Relaxed point defects in PtGe64 (R-3m)

Each is one defect in a periodic cell, named by the atoms that it adds and removes. Nearby atoms may have rearranged, and its site needn't be the most stable one. Unless it was free, the lattice is the bulk crystal's, which may come from another functional.

One interstitial Mn atom (Ge64MnPt, charge +3, atomic moments summing to 3.9 μB), loosely relaxed in r2SCAN:
66
Lattice="-8.0598 -4.6533 -6.5814 -8.0598 4.6533 6.5814 0 9.3066 -6.5814" pbc="T T T"
Ge -8.06 2.29 -10.271
Ge -10.195 5.79 -10.192
Ge -5.926 5.791 -10.194
Ge -8.06 4.615 -9.458
Ge -8.06 -2.101 -7.21
Ge -10.098 1.188 -6.979
Ge -6.023 1.189 -6.98
Ge -12.095 4.634 -6.962
Ge -4.025 4.635 -6.962
Ge -8.06 4.675 -6.996
Ge -14.025 8.037 -7.029
Ge -2.096 8.039 -7.029
Ge -10.076 8.155 -6.961
Ge -6.045 8.155 -6.961
Pt -8.06 -4.451 -6.61
Ge -10.064 3.51 -6.175
Ge -6.056 3.51 -6.175
Ge -8.06 6.988 -6.16
Ge -8.06 0.106 -6.109
Ge -12.04 6.93 -6.103
Ge -4.08 6.931 -6.103
Mn -8.063 -2.484 -4.676
Ge -14.089 3.52 -3.757
Ge -2.032 3.52 -3.758
Ge -12.099 0.009 -3.722
Ge -4.021 0.01 -3.722
Ge -10.074 3.505 -3.723
Ge -6.047 3.505 -3.723
Ge -12.088 6.952 -3.656
Ge -8.06 6.974 -3.706
Ge -4.032 6.951 -3.657
Ge -10.07 10.477 -3.731
Ge -6.051 10.477 -3.731
Ge -8.06 0.041 -3.617
Ge -12.095 2.339 -2.938
Ge -4.026 2.339 -2.938
Ge -14.107 5.804 -2.85
Ge -10.057 5.812 -2.857
Ge -6.064 5.811 -2.857
Ge -2.013 5.804 -2.85
Ge -8.061 9.307 -2.935
Ge -10.118 -1.147 -2.835
Ge -6.002 -1.146 -2.836
Ge -8.06 2.396 -2.849
Ge -11.994 9.253 -2.816
Ge -4.128 9.252 -2.817
Ge -12.04 2.404 -0.49
Ge -4.081 2.404 -0.49
Ge -8.06 9.269 -0.488
Ge -8.06 2.342 -0.395
Ge -10.062 5.815 -0.403
Ge -6.058 5.816 -0.403
Ge -10.079 1.174 0.4
Ge -6.041 1.174 0.4
Ge -12.081 4.684 0.412
Ge -8.06 4.66 0.433
Ge -4.04 4.684 0.413
Ge -10.062 8.142 0.383
Ge -6.057 8.142 0.384
Ge -8.062 11.537 0.448
Ge -13.858 1.099 0.483
Ge -2.26 1.102 0.484
Ge -8.061 4.626 2.897
Ge -8.061 7.001 3.535
Ge -10.097 3.478 3.686
Ge -6.025 3.478 3.686

One interstitial Mn atom (Ge64MnPt, charge +1, atomic moments summing to 3.8 μB), relaxed in r2SCAN:
66
Lattice="-8.0598 -4.6533 -6.5814 -8.0598 4.6533 6.5814 0 9.3066 -6.5814" pbc="T T T"
Ge -8.06 2.286 -10.282
Ge -10.219 5.813 -10.201
Ge -5.902 5.812 -10.199
Ge -8.06 4.643 -9.515
Ge -8.061 -2.103 -7.142
Ge -10.102 1.195 -6.991
Ge -6.019 1.195 -6.991
Ge -12.103 4.651 -6.96
Ge -8.06 4.67 -7.037
Ge -4.017 4.653 -6.96
Ge -14.049 8.045 -7.025
Ge -2.07 8.047 -7.024
Ge -10.075 8.151 -6.954
Ge -6.045 8.152 -6.954
Pt -8.059 -4.501 -6.441
Ge -10.068 3.517 -6.192
Ge -6.052 3.517 -6.192
Ge -8.06 6.981 -6.171
Ge -8.06 0.144 -6.15
Ge -12.059 6.963 -6.117
Ge -4.061 6.965 -6.115
Mn -8.059 -2.435 -4.621
Ge -12.103 0.001 -3.723
Ge -8.06 -0.025 -3.679
Ge -4.017 0.001 -3.722
Ge -14.106 3.504 -3.741
Ge -10.063 3.487 -3.732
Ge -6.058 3.487 -3.732
Ge -2.014 3.504 -3.74
Ge -12.084 6.942 -3.668
Ge -4.037 6.942 -3.667
Ge -8.06 6.961 -3.711
Ge -10.07 10.472 -3.725
Ge -6.051 10.472 -3.725
Ge -12.093 2.339 -2.943
Ge -8.061 2.331 -2.871
Ge -4.028 2.34 -2.943
Ge -14.107 5.807 -2.859
Ge -10.059 5.801 -2.863
Ge -6.061 5.801 -2.863
Ge -2.013 5.807 -2.858
Ge -8.061 9.299 -2.935
Ge -10.125 -1.139 -2.822
Ge -5.996 -1.139 -2.822
Ge -12.001 9.253 -2.821
Ge -4.12 9.253 -2.821
Ge -12.026 2.381 -0.488
Ge -4.095 2.38 -0.489
Ge -8.06 9.248 -0.483
Ge -8.061 2.334 -0.405
Ge -10.066 5.811 -0.402
Ge -6.054 5.811 -0.402
Ge -10.07 1.176 0.402
Ge -6.052 1.177 0.403
Ge -12.087 4.671 0.405
Ge -8.06 4.657 0.433
Ge -4.033 4.671 0.405
Ge -10.069 8.139 0.395
Ge -6.052 8.138 0.394
Ge -8.061 11.518 0.424
Ge -13.913 1.189 0.47
Ge -2.204 1.193 0.468
Ge -8.061 4.624 2.902
Ge -8.06 6.99 3.6
Ge -10.093 3.477 3.695
Ge -6.028 3.477 3.694

One interstitial Mn atom (Ge64MnPt, charge +2, atomic moments summing to 4.5 μB), loosely relaxed in r2SCAN:
66
Lattice="-8.0598 -4.6533 -6.5814 -8.0598 4.6533 6.5814 0 9.3066 -6.5814" pbc="T T T"
Ge -8.06 2.28 -10.28
Ge -10.193 5.792 -10.209
Ge -5.928 5.793 -10.209
Ge -8.06 4.614 -9.469
Ge -8.06 -2.102 -7.201
Ge -10.097 1.186 -6.973
Ge -6.024 1.186 -6.973
Ge -12.097 4.651 -6.972
Ge -8.06 4.672 -7.003
Ge -4.023 4.651 -6.972
Ge -14.044 8.026 -7.011
Ge -2.076 8.027 -7.011
Ge -10.072 8.152 -6.948
Ge -6.048 8.152 -6.948
Pt -8.06 -4.476 -6.59
Ge -10.07 3.513 -6.188
Ge -6.05 3.513 -6.187
Ge -8.06 6.986 -6.16
Ge -8.06 0.101 -6.114
Ge -12.048 6.95 -6.105
Ge -4.072 6.95 -6.105
Mn -8.06 -2.468 -4.661
Ge -14.089 3.513 -3.756
Ge -2.031 3.513 -3.756
Ge -12.099 -0.001 -3.717
Ge -4.021 -0.002 -3.717
Ge -10.078 3.503 -3.731
Ge -6.042 3.503 -3.73
Ge -12.087 6.947 -3.654
Ge -4.034 6.947 -3.654
Ge -8.061 6.966 -3.702
Ge -10.065 10.477 -3.732
Ge -6.056 10.478 -3.732
Ge -8.061 0.04 -3.616
Ge -12.092 2.334 -2.938
Ge -4.029 2.334 -2.938
Ge -8.06 2.399 -2.858
Ge -10.06 5.809 -2.851
Ge -6.061 5.809 -2.852
Ge -8.06 9.301 -2.93
Ge -10.116 -1.153 -2.824
Ge -6.005 -1.153 -2.824
Ge -14.11 5.803 -2.849
Ge -2.011 5.804 -2.849
Ge -12 9.261 -2.833
Ge -4.121 9.261 -2.833
Ge -12.023 2.385 -0.487
Ge -4.098 2.385 -0.487
Ge -8.06 9.246 -0.482
Ge -8.061 2.34 -0.399
Ge -10.065 5.81 -0.393
Ge -6.056 5.811 -0.393
Ge -10.07 1.178 0.395
Ge -6.051 1.179 0.396
Ge -12.084 4.67 0.412
Ge -8.06 4.659 0.445
Ge -4.037 4.67 0.412
Ge -10.074 8.141 0.381
Ge -6.046 8.142 0.381
Ge -8.06 11.512 0.43
Ge -13.913 1.184 0.451
Ge -2.207 1.185 0.451
Ge -8.06 4.626 2.911
Ge -8.06 7.007 3.54
Ge -10.094 3.474 3.701
Ge -6.026 3.475 3.701
